Relaxed point defects in Ru7IrO16 (Immm)

Each is one defect in a periodic cell, named by the atoms that it adds and removes. Nearby atoms may have rearranged, and its site needn't be the most stable one. Unless it was free, the lattice is the bulk crystal's, which may come from another functional.

One O vacancy (Ir4O63Ru28, net moment 2 μB), relaxed in r2SCAN:
95
Lattice="-6.3508 6.3528 0 6.3508 6.3528 0 0 0 -12.4801" pbc="T T T"
Ru 0 0.004 -12.474
O -1.23 3.172 -12.477
O 1.23 3.172 -12.477
O -1.936 6.346 -12.479
Ru 0 6.349 -12.475
O 1.936 6.346 -12.479
O 0 1.236 -10.907
Ru 0 3.158 -10.912
O -3.172 4.408 -10.908
O 3.172 4.408 -10.908
O 0 5.095 -10.912
Ru -3.178 6.354 -10.922
Ru 3.178 6.354 -10.922
O 0 7.599 -10.918
O -3.172 8.294 -10.916
O 3.172 8.294 -10.916
Ru 0 9.539 -10.908
O 0 11.466 -10.923
O -1.934 6.344 -9.369
Ru 0 6.337 -9.374
O 1.934 6.344 -9.369
Ru -3.173 9.522 -9.351
O -1.232 9.532 -9.352
O 1.232 9.532 -9.352
Ru 3.173 9.522 -9.351
O -1.23 3.111 -9.322
O 1.23 3.111 -9.322
O -4.423 6.369 -9.345
O 4.423 6.369 -9.345
Ru 0 12.695 -9.318
Ru 0 3.119 -7.775
O -3.175 4.413 -7.802
O 3.175 4.413 -7.802
O 0 5.106 -7.81
Ru -3.165 6.347 -7.806
Ru 3.165 6.347 -7.806
O 0 7.577 -7.804
O -3.155 8.281 -7.8
O 3.155 8.281 -7.8
Ru 0 9.517 -7.795
O 0 11.479 -7.815
Ir 0 0.051 -6.338
O -1.253 3.143 -6.26
O 1.253 3.143 -6.26
O -4.419 6.38 -6.275
O 4.419 6.38 -6.275
O -1.938 6.345 -6.24
Ir 0 6.343 -6.238
O 1.938 6.345 -6.24
Ru -3.164 9.523 -6.239
O -1.237 9.534 -6.245
O 1.237 9.534 -6.245
Ru 3.164 9.523 -6.239
O 0 1.236 -4.718
Ru 0 3.168 -4.688
O -3.182 4.417 -4.684
O 3.182 4.417 -4.684
O 0 5.111 -4.682
Ru -3.182 6.35 -4.683
Ru 3.182 6.35 -4.683
O 0 7.591 -4.676
O -3.172 8.284 -4.68
O 3.172 8.284 -4.68
Ru 0 9.551 -4.686
O 0 11.454 -4.635
Ru 0 0 -3.135
Ru -3.175 3.175 -3.128
O -1.231 3.173 -3.128
O 1.231 3.173 -3.128
Ru 3.175 3.175 -3.128
O -1.942 6.349 -3.123
O 1.942 6.349 -3.123
O -4.412 6.36 -3.123
Ru 0 6.353 -3.117
O 4.412 6.36 -3.123
O -1.239 9.523 -3.116
O 1.239 9.523 -3.116
O 0 1.236 -1.564
Ru 0 3.171 -1.566
O -3.172 4.411 -1.566
O 3.172 4.411 -1.566
O 0 5.11 -1.56
Ru -3.176 6.353 -1.559
Ru 3.176 6.353 -1.559
O 0 7.591 -1.557
O -3.178 8.295 -1.565
O 3.178 8.295 -1.565
Ru 0 9.53 -1.565
O 0 11.47 -1.568
Ir -3.173 3.177 0.001
Ir 3.173 3.177 0.001
O -4.417 6.354 0
O 4.417 6.354 0
O -1.235 9.534 -0.001
O 1.235 9.534 -0.001
